Relaxed structures: P63/mmc Al5C3N(0001) on Pm-3m SrTiO3(100)

5 cells of Al5C3N(0001) on 3 of SrTiO3(100), with [1-100] along [011]; the film is strained by −0.3% and −4.1% in the plane and +1.0% along its normal. The learned potential PET-MAD placed the film on the substrate, for up to three pairs of terminations. DFT then relaxed up to 6 Å on each side of the interface, with the rest of the substrate held and the rest of the film rigid, and the same atoms of each slab alone.

The interface (50 Al, 30 C, 10 N, 45 O, 15 Sr and 15 Ti atoms), relaxed in r2SCAN+rVV10:
165
Lattice="3.902 3.902 0 -7.804 3.902 0 0 0 51.84" pbc="T T F"
O -1.954 1.948 6.575
O 1.948 1.948 6.575
O -1.954 5.85 6.575
Sr -7.8 3.904 6.784
Sr -3.898 3.904 6.784
Sr 0.004 3.904 6.784
O -0.001 1.949 8.521
Ti -1.95 1.952 8.476
Ti 1.952 1.952 8.476
O -5.854 3.9 8.52
O -1.952 3.9 8.52
O 1.95 3.9 8.52
O -3.903 5.851 8.521
Ti -1.95 5.854 8.476
O -0.001 5.851 8.521
Sr 0.002 0.001 10.529
O -1.952 1.949 10.487
O 1.95 1.949 10.487
Sr -3.9 3.903 10.529
Sr 0.002 3.903 10.529
O -1.952 5.851 10.487
O -3.902 1.951 12.422
Ti -1.951 1.951 12.422
O 0 1.951 12.422
Ti 1.951 1.951 12.422
O -5.853 3.902 12.422
O -1.951 3.902 12.422
O 1.951 3.902 12.422
O -3.902 5.853 12.422
Ti -1.951 5.853 12.422
Sr 0 0 14.373
O -1.951 1.951 14.373
O 1.951 1.951 14.373
Sr -3.902 3.902 14.373
Sr 0 3.902 14.373
O -1.951 5.853 14.373
O -3.902 1.951 16.324
Ti -1.951 1.951 16.324
O 0 1.951 16.324
Ti 1.951 1.951 16.324
O -5.853 3.902 16.324
O -1.951 3.902 16.324
O 1.951 3.902 16.324
O -3.902 5.853 16.324
Ti -1.951 5.853 16.324
Sr 0 0 18.275
O -1.951 1.951 18.275
O 1.951 1.951 18.275
Sr -3.902 3.902 18.275
Sr 0 3.902 18.275
O -1.951 5.853 18.275
Ti -1.931 1.952 20.201
O 0.015 1.958 20.205
Ti 1.95 1.973 20.201
O -1.956 3.88 20.163
O 1.959 3.916 20.206
O -3.923 5.846 20.161
Ti -1.97 5.836 20.242
O -5.862 3.905 20.301
O 0.005 5.843 20.302
Sr -3.911 3.895 22.011
O -2.12 5.687 22.136
Sr -0.021 0.02 22.228
O -1.796 1.977 22.209
O 1.978 2.103 22.209
Sr 0.019 3.881 22.227
O -3.936 2.118 23.789
O -5.681 3.868 23.796
Ti -2.158 2.019 24.08
Ti -5.784 5.648 24.081
Ti -1.966 5.839 24.107
O -1.67 3.931 24.186
O -3.873 6.137 24.186
O 0.2 1.796 24.362
O 1.797 4.101 24.362
Al -1.45 3.91 26.087
Al -3.894 6.356 26.087
Al -4.546 3.261 26.199
Al 0.535 1.614 26.262
Al 1.613 4.437 26.261
C -2.022 5.783 26.329
C -2.77 2.511 26.434
C -5.294 5.038 26.436
C 0.185 3.384 26.815
C 3.383 4.089 26.815
Al -2.756 2.583 28.429
Al -5.223 5.051 28.43
Al -2.05 5.756 28.411
Al -0.483 0.279 28.646
Al 0.277 3.421 28.646
C -4.656 3.151 29.389
C -1.571 3.945 29.514
C -3.861 6.236 29.514
C 0.819 1.582 29.585
C 1.579 4.724 29.585
Al -1.06 2.107 30.547
Al 2.104 2.844 30.547
Al -6.45 3.65 30.51
Al -3.361 4.445 30.488
Al -0.254 5.258 30.51
C -1.015 2.109 32.439
C 2.107 2.889 32.439
C -6.477 3.67 32.439
C -3.356 4.45 32.439
C -0.234 5.231 32.439
Al 0.783 1.566 32.745
Al -4.68 3.126 32.745
Al -1.559 3.907 32.745
Al 1.563 4.687 32.745
Al -3.9 6.248 32.745
N 0.781 1.567 34.764
Al -1.018 2.108 34.761
Al 2.103 2.889 34.761
N -4.681 3.127 34.764
Al -6.481 3.669 34.761
N -1.56 3.908 34.764
Al -3.359 4.45 34.761
N 1.562 4.688 34.764
Al -0.238 5.23 34.761
N -3.901 6.249 34.764
Al 0.781 1.566 36.781
Al -4.682 3.127 36.781
Al -1.56 3.907 36.781
Al 1.561 4.688 36.781
Al -3.901 6.248 36.781
C -1.017 2.11 37.09
C 2.105 2.89 37.09
C -6.48 3.67 37.09
C -3.358 4.451 37.09
C -0.237 5.231 37.09
Al -1.028 2.1 39.006
Al 2.094 2.881 39.006
Al -6.491 3.661 39.006
Al -3.369 4.442 39.006
Al -0.248 5.222 39.006
C 0.8 1.586 40.007
C -4.662 3.147 40.007
C -1.541 3.927 40.007
C 1.581 4.708 40.007
C -3.882 6.269 40.007
Al -0.492 0.293 41.005
Al -2.833 2.634 41.005
Al 0.288 3.414 41.005
Al -5.175 4.975 41.005
Al -2.053 5.755 41.005
C -0.501 0.283 42.913
C -2.842 2.624 42.913
C 0.279 3.404 42.913
C -5.184 4.965 42.913
C -2.062 5.745 42.913
Al 0.823 1.607 43.247
Al -4.64 3.168 43.247
Al -1.518 3.948 43.247
Al 1.603 4.729 43.247
Al -3.859 6.289 43.247
Al -0.498 0.284 45.163
Al -2.839 2.625 45.163
Al 0.282 3.406 45.163
Al -5.181 4.967 45.163
Al -2.059 5.747 45.163
N 0.823 1.604 45.3
N -4.64 3.165 45.3
N -1.518 3.945 45.3
N 1.603 4.726 45.3
N -3.859 6.287 45.3

The strained slab of P63/mmc Al5C3N(0001) alone (50 Al, 30 C and 10 N atoms), relaxed in r2SCAN+rVV10:
90
Lattice="3.902 3.902 0 -7.804 3.902 0 0 0 32" pbc="T T F"
Al 0.811 1.594 6.522
Al -4.651 3.155 6.522
Al -1.53 3.935 6.522
Al 1.591 4.716 6.522
Al -3.871 6.277 6.522
C -0.511 0.272 6.78
C -2.852 2.613 6.78
C 0.269 3.393 6.78
C -5.193 4.954 6.78
C -2.072 5.734 6.78
Al -0.497 0.285 8.713
Al -2.838 2.627 8.713
Al 0.283 3.407 8.713
Al -5.18 4.968 8.713
Al -2.058 5.748 8.713
C 0.796 1.579 9.72
C -4.667 3.14 9.72
C -1.545 3.92 9.72
C 1.576 4.7 9.72
C -3.886 6.261 9.72
Al -1.033 2.091 10.721
Al 2.089 2.872 10.721
Al -6.495 3.652 10.721
Al -3.374 4.433 10.721
Al -0.252 5.213 10.721
C -1.023 2.101 12.637
C 2.098 2.881 12.637
C -6.486 3.662 12.637
C -3.364 4.442 12.637
C -0.243 5.223 12.637
Al 0.774 1.558 12.944
Al -4.689 3.118 12.944
Al -1.567 3.899 12.944
Al 1.555 4.679 12.944
Al -3.908 6.24 12.944
N 0.773 1.558 14.962
Al -1.027 2.1 14.96
Al 2.095 2.881 14.96
N -4.69 3.119 14.962
Al -6.489 3.661 14.96
N -1.568 3.9 14.962
Al -3.368 4.441 14.96
N 1.553 4.68 14.962
Al -0.246 5.222 14.96
N -3.91 6.241 14.962
Al 0.772 1.558 16.979
Al -4.69 3.119 16.979
Al -1.569 3.899 16.979
Al 1.553 4.68 16.979
Al -3.91 6.24 16.979
C -1.025 2.101 17.288
C 2.096 2.882 17.288
C -6.488 3.662 17.288
C -3.367 4.443 17.288
C -0.245 5.223 17.288
Al -1.037 2.092 19.204
Al 2.085 2.873 19.204
Al -6.499 3.653 19.204
Al -3.378 4.434 19.204
Al -0.256 5.214 19.204
C 0.792 1.578 20.205
C -4.671 3.139 20.205
C -1.549 3.919 20.205
C 1.572 4.7 20.205
C -3.89 6.26 20.205
Al -0.501 0.285 21.203
Al -2.842 2.626 21.203
Al 0.28 3.406 21.203
Al -5.183 4.967 21.203
Al -2.062 5.747 21.203
C -0.51 0.275 23.111
C -2.851 2.616 23.111
C 0.271 3.396 23.111
C -5.192 4.957 23.111
C -2.07 5.737 23.111
Al 0.815 1.599 23.446
Al -4.648 3.16 23.446
Al -1.527 3.94 23.446
Al 1.595 4.72 23.446
Al -3.868 6.281 23.446
Al -0.507 0.276 25.361
Al -2.848 2.617 25.361
Al 0.274 3.398 25.361
Al -5.189 4.958 25.361
Al -2.067 5.739 25.361
N 0.815 1.596 25.499
N -4.648 3.157 25.499
N -1.527 3.937 25.499
N 1.595 4.718 25.499
N -3.868 6.279 25.499

The interface (50 Al, 30 C, 10 N, 45 O, 15 Sr and 15 Ti atoms), relaxed in r2SCAN+rVV10:
165
Lattice="3.902 3.902 0 -7.804 3.902 0 0 0 53.76" pbc="T T F"
O -1.954 1.948 7.392
O 1.948 1.948 7.392
O -1.954 5.85 7.392
Sr -7.8 3.904 7.6
Sr -3.898 3.904 7.6
Sr 0.004 3.904 7.6
O -0.001 1.949 9.338
Ti -1.95 1.952 9.292
Ti 1.952 1.952 9.292
O -5.854 3.9 9.337
O -1.952 3.9 9.337
O 1.95 3.9 9.337
O -3.903 5.851 9.338
Ti -1.95 5.854 9.292
O -0.001 5.851 9.338
Sr 0.002 0.001 11.346
O -1.952 1.949 11.303
O 1.95 1.949 11.303
Sr -3.9 3.903 11.346
Sr 0.002 3.903 11.346
O -1.952 5.851 11.303
O -3.902 1.951 13.238
Ti -1.951 1.951 13.238
O 0 1.951 13.238
Ti 1.951 1.951 13.238
O -5.853 3.902 13.238
O -1.951 3.902 13.238
O 1.951 3.902 13.238
O -3.902 5.853 13.238
Ti -1.951 5.853 13.238
Sr 0 0 15.189
O -1.951 1.951 15.189
O 1.951 1.951 15.189
Sr -3.902 3.902 15.189
Sr 0 3.902 15.189
O -1.951 5.853 15.189
O -3.902 1.951 17.14
Ti -1.951 1.951 17.14
O 0 1.951 17.14
Ti 1.951 1.951 17.14
O -5.853 3.902 17.14
O -1.951 3.902 17.14
O 1.951 3.902 17.14
O -3.902 5.853 17.14
Ti -1.951 5.853 17.14
Sr 0 0 19.091
O -1.951 1.951 19.091
O 1.951 1.951 19.091
Sr -3.902 3.902 19.091
Sr 0 3.902 19.091
O -1.951 5.853 19.091
O 0.013 1.948 21.021
Ti -1.931 1.951 20.995
Ti 1.952 1.952 20.995
O -1.957 3.896 20.98
Ti -1.97 5.838 21.013
O -3.912 5.862 20.997
O -5.84 3.891 21.087
O 1.955 3.918 21.074
O 0.005 5.841 21.15
Sr -3.88 3.873 22.893
O 1.976 1.987 22.997
O -1.766 2.091 23.043
Sr -0.003 3.894 23.024
Sr 3.89 3.902 23.017
O -2.142 5.71 23.015
O -3.896 2.009 24.647
O -5.672 3.897 24.675
Ti -2.065 1.886 24.848
O 1.883 3.989 24.798
Ti -5.796 5.755 24.832
Ti -1.912 5.911 24.868
O -1.814 3.962 25.139
O -3.908 6.171 25.113
O 0.178 1.859 25.218
Al -1.68 4.036 26.995
Al -4.029 6.465 26.983
Al 0.47 1.77 27.111
N -2.171 5.909 27.142
N -5.438 5.186 27.22
N -2.98 2.716 27.34
N -0.719 0.389 27.431
Al -4.789 3.356 27.529
N 0.041 3.545 27.467
Al 1.385 4.792 27.687
Al -5.418 5.218 29.321
Al -0.624 0.394 29.399
Al -2.977 2.808 29.408
Al 0.008 3.502 29.422
Al -2.277 5.851 29.357
C -4.841 3.351 29.63
C 1.417 4.857 29.757
C -4.023 6.413 29.824
C 0.629 1.756 29.866
C -1.719 4.128 29.887
Al -4.859 3.323 31.637
Al 0.624 1.741 31.746
Al 1.406 4.854 31.689
Al -4.056 6.413 31.724
Al -1.725 4.098 31.763
C -0.672 0.452 32.72
C -3.014 2.793 32.72
C 0.108 3.574 32.72
C -5.355 5.134 32.72
C -2.233 5.915 32.72
Al -1.186 2.278 33.719
Al 1.935 3.059 33.719
Al -6.649 3.839 33.719
Al -3.527 4.62 33.719
Al -0.406 5.4 33.719
C -1.2 2.269 35.636
C 1.922 3.049 35.636
C -6.663 3.829 35.636
C -3.541 4.61 35.636
C -0.419 5.39 35.636
Al -0.656 0.471 35.944
Al -2.997 2.812 35.944
Al 0.124 3.593 35.944
Al -5.338 5.154 35.944
Al -2.217 5.934 35.944
N -0.655 0.469 37.962
Al -1.197 2.268 37.961
N -2.996 2.811 37.962
Al 1.925 3.049 37.961
N 0.126 3.591 37.962
Al -6.66 3.829 37.961
Al -3.538 4.61 37.961
N -5.337 5.152 37.962
Al -0.416 5.39 37.961
N -2.216 5.932 37.962
Al -0.654 0.47 39.98
Al -2.996 2.811 39.98
Al 0.126 3.592 39.98
Al -5.337 5.153 39.98
Al -2.215 5.933 39.98
C -1.198 2.268 40.289
C 1.923 3.048 40.289
C -6.661 3.828 40.289
C -3.54 4.609 40.289
C -0.418 5.389 40.289
Al -1.191 2.269 42.201
Al 1.93 3.05 42.201
Al -6.654 3.83 42.201
Al -3.532 4.611 42.201
Al -0.411 5.391 42.201
C -0.679 0.443 43.19
C -3.02 2.784 43.19
C 0.101 3.565 43.19
C -5.361 5.125 43.19
C -2.24 5.906 43.19
Al 0.617 1.736 44.208
Al -4.846 3.297 44.208
Al -1.724 4.078 44.208
Al 1.397 4.858 44.208
Al -4.066 6.419 44.208
C 0.624 1.747 46.144
C -4.838 3.308 46.144
C -1.717 4.088 46.144
C 1.405 4.868 46.144
C -4.058 6.429 46.144
Al -0.699 0.425 46.418
Al -3.04 2.766 46.418
Al 0.082 3.546 46.418
Al -5.381 5.107 46.418
Al -2.259 5.887 46.418

The strained slab of P63/mmc Al5C3N(0001) alone (50 Al, 30 C and 10 N atoms), relaxed in r2SCAN+rVV10:
90
Lattice="3.902 3.902 0 -7.804 3.902 0 0 0 32" pbc="T T F"
N -0.691 0.424 6.503
N -3.032 2.765 6.504
N 0.089 3.545 6.503
N -5.373 5.106 6.503
N -2.252 5.887 6.503
Al 0.63 1.745 6.639
Al -4.833 3.305 6.639
Al -1.711 4.086 6.639
Al 1.41 4.866 6.639
Al -4.053 6.427 6.639
Al -0.69 0.425 8.553
Al -3.031 2.767 8.553
Al 0.091 3.547 8.553
Al -5.372 5.108 8.553
Al -2.25 5.888 8.553
C 0.635 1.75 8.881
C -4.828 3.311 8.881
C -1.706 4.091 8.881
C 1.415 4.872 8.881
C -4.047 6.432 8.881
Al 0.625 1.741 10.795
Al -4.838 3.302 10.795
Al -1.716 4.082 10.795
Al 1.406 4.862 10.795
Al -4.057 6.423 10.795
C -0.667 0.449 11.797
C -3.008 2.79 11.797
C 0.113 3.571 11.797
C -5.35 5.131 11.797
C -2.228 5.912 11.797
Al -1.181 2.276 12.796
Al 1.941 3.056 12.796
Al -6.644 3.836 12.796
Al -3.522 4.617 12.796
Al -0.4 5.397 12.796
C -1.195 2.266 14.713
C 1.927 3.046 14.713
C -6.657 3.826 14.713
C -3.536 4.607 14.713
C -0.414 5.387 14.713
Al -0.651 0.469 15.02
Al -2.992 2.81 15.02
Al 0.13 3.59 15.02
Al -5.333 5.151 15.02
Al -2.212 5.931 15.02
N -0.65 0.467 17.038
Al -1.191 2.265 17.037
N -2.991 2.808 17.038
Al 1.93 3.046 17.037
N 0.131 3.588 17.038
Al -6.654 3.826 17.037
Al -3.533 4.607 17.037
N -5.332 5.149 17.038
Al -0.411 5.387 17.037
N -2.21 5.929 17.038
Al -0.649 0.467 19.057
Al -2.99 2.808 19.057
Al 0.131 3.589 19.057
Al -5.332 5.15 19.057
Al -2.21 5.93 19.057
C -1.193 2.265 19.366
C 1.928 3.045 19.366
C -6.656 3.825 19.366
C -3.534 4.606 19.366
C -0.413 5.386 19.366
Al -1.186 2.267 21.278
Al 1.936 3.047 21.278
Al -6.649 3.827 21.278
Al -3.527 4.608 21.278
Al -0.406 5.388 21.278
C -0.674 0.44 22.267
C -3.015 2.781 22.267
C 0.107 3.562 22.267
C -5.356 5.123 22.267
C -2.235 5.903 22.267
Al 0.622 1.734 23.284
Al -4.841 3.294 23.284
Al -1.719 4.075 23.284
Al 1.402 4.855 23.284
Al -4.06 6.416 23.284
C 0.63 1.744 25.22
C -4.833 3.305 25.22
C -1.712 4.085 25.22
C 1.41 4.865 25.22
C -4.053 6.426 25.22
Al -0.693 0.422 25.494
Al -3.035 2.763 25.494
Al 0.087 3.543 25.494
Al -5.376 5.104 25.494
Al -2.254 5.885 25.494

The interface (50 Al, 30 C, 10 N, 45 O, 15 Sr and 15 Ti atoms), relaxed in r2SCAN+rVV10:
165
Lattice="3.902 3.902 0 -7.804 3.902 0 0 0 53.76" pbc="T T F"
O -5.815 3.937 7.346
O -1.913 3.937 7.346
O 1.989 3.937 7.346
Ti -2.012 1.905 7.439
Ti 1.89 1.905 7.439
O -3.856 1.98 7.352
O 0.046 1.98 7.352
Ti -2.012 5.806 7.439
O -3.856 5.881 7.352
Sr -3.937 3.886 9.18
Sr -0.035 3.886 9.18
Sr 3.867 3.886 9.18
O -1.932 1.957 9.28
O -5.834 5.859 9.28
O -1.932 5.859 9.28
Ti -1.994 1.948 11.248
Ti 1.908 1.948 11.248
O -3.88 1.952 11.23
O 0.022 1.952 11.23
O -5.825 3.902 11.231
O -1.923 3.902 11.231
O 1.979 3.902 11.231
Ti -1.994 5.85 11.248
O -3.88 5.854 11.23
Sr 0 0 13.17
O -1.951 1.951 13.17
O 1.951 1.951 13.17
Sr -3.902 3.902 13.17
Sr 0 3.902 13.17
O -1.951 5.853 13.17
O -3.902 1.951 15.121
Ti -1.951 1.951 15.121
O 0 1.951 15.121
Ti 1.951 1.951 15.121
O -5.853 3.902 15.121
O -1.951 3.902 15.121
O 1.951 3.902 15.121
O -3.902 5.853 15.121
Ti -1.951 5.853 15.121
Sr 0 0 17.072
O -1.951 1.951 17.072
O 1.951 1.951 17.072
Sr -3.902 3.902 17.072
Sr 0 3.902 17.072
O -1.951 5.853 17.072
O -3.902 1.951 19.023
Ti -1.951 1.951 19.023
O 0 1.951 19.023
Ti 1.951 1.951 19.023
O -5.853 3.902 19.023
O -1.951 3.902 19.023
O 1.951 3.902 19.023
O -3.902 5.853 19.023
Ti -1.951 5.853 19.023
Sr -7.788 3.895 20.928
Sr -0.01 3.921 20.928
O -1.956 1.939 20.982
O 1.941 1.945 20.985
Sr -3.894 3.913 20.951
O -1.948 5.86 20.958
O 0 1.938 22.892
Ti -1.928 1.962 22.911
Ti 1.957 1.979 22.914
O -1.944 3.871 22.908
O 1.938 3.904 22.894
O -3.934 5.862 22.916
O -3.874 1.967 22.968
O -5.838 3.932 22.978
Ti -1.932 5.877 22.987
Sr -7.773 3.904 24.672
Sr -0.006 3.94 24.668
Sr -3.849 3.954 24.788
O -2.022 5.77 24.777
O -1.808 1.843 24.986
O 1.831 2.104 24.988
Al -1.661 1.645 26.832
Al 1.627 2.258 26.833
N 0.204 1.008 27.218
N 0.989 4.125 27.215
N -2.119 3.423 27.364
N -4.399 5.708 27.367
N -5.169 2.657 27.458
Al -0.797 4.739 27.669
Al -3.084 7.029 27.674
Al -3.875 3.95 27.792
Al 0.202 1.15 29.319
Al 1.127 4.126 29.317
Al -5.211 2.614 29.547
Al -2.047 3.3 29.462
Al -4.524 5.779 29.464
C -0.728 4.691 29.738
C -3.133 7.097 29.74
C -3.859 3.966 29.811
C -1.554 1.553 29.868
C 1.533 2.369 29.868
Al -1.551 1.558 31.741
Al 1.538 2.372 31.741
Al -3.88 3.945 31.738
Al -0.736 4.673 31.69
Al -3.151 7.089 31.691
C 0.274 1.074 32.724
C -5.189 2.635 32.724
C -2.068 3.416 32.724
C 1.054 4.196 32.724
C -4.409 5.757 32.724
Al -3.362 2.12 33.723
Al -0.24 2.901 33.723
Al 2.882 3.681 33.723
Al -5.703 4.462 33.723
Al -2.581 5.242 33.723
C -3.376 2.111 35.64
C -0.254 2.891 35.64
C 2.868 3.671 35.64
C -5.717 4.452 35.64
C -2.595 5.232 35.64
Al 0.29 1.094 35.948
Al -5.173 2.654 35.948
Al -2.051 3.435 35.948
Al 1.071 4.215 35.948
Al -4.392 5.776 35.948
N 0.291 1.092 37.965
Al -3.372 2.11 37.965
N -5.171 2.653 37.965
Al -0.251 2.891 37.965
N -2.05 3.433 37.965
Al 2.871 3.671 37.965
N 1.072 4.213 37.965
Al -5.713 4.452 37.965
Al -2.592 5.232 37.965
N -4.391 5.774 37.965
Al 0.292 1.093 39.984
Al -5.171 2.653 39.984
Al -2.05 3.434 39.984
Al 1.072 4.214 39.984
Al -4.391 5.775 39.984
C -3.374 2.11 40.293
C -0.252 2.89 40.293
C 2.869 3.67 40.293
C -5.715 4.451 40.293
C -2.594 5.231 40.293
Al -3.367 2.111 42.205
Al -0.245 2.892 42.205
Al 2.876 3.672 42.205
Al -5.708 4.453 42.205
Al -2.586 5.233 42.205
C 0.267 1.066 43.194
C -5.196 2.626 43.194
C -2.074 3.407 43.194
C 1.048 4.187 43.194
C -4.415 5.748 43.194
Al -1.559 1.578 44.212
Al 1.563 2.359 44.212
Al -3.9 3.92 44.212
Al -0.778 4.7 44.212
Al -3.12 7.041 44.212
C -1.551 1.589 46.148
C 1.57 2.369 46.148
C -3.892 3.93 46.148
C -0.771 4.71 46.148
C -3.112 7.051 46.148
Al 0.247 1.047 46.422
Al -5.215 2.608 46.422
Al -2.094 3.388 46.422
Al 1.028 4.169 46.422
Al -4.435 5.729 46.422
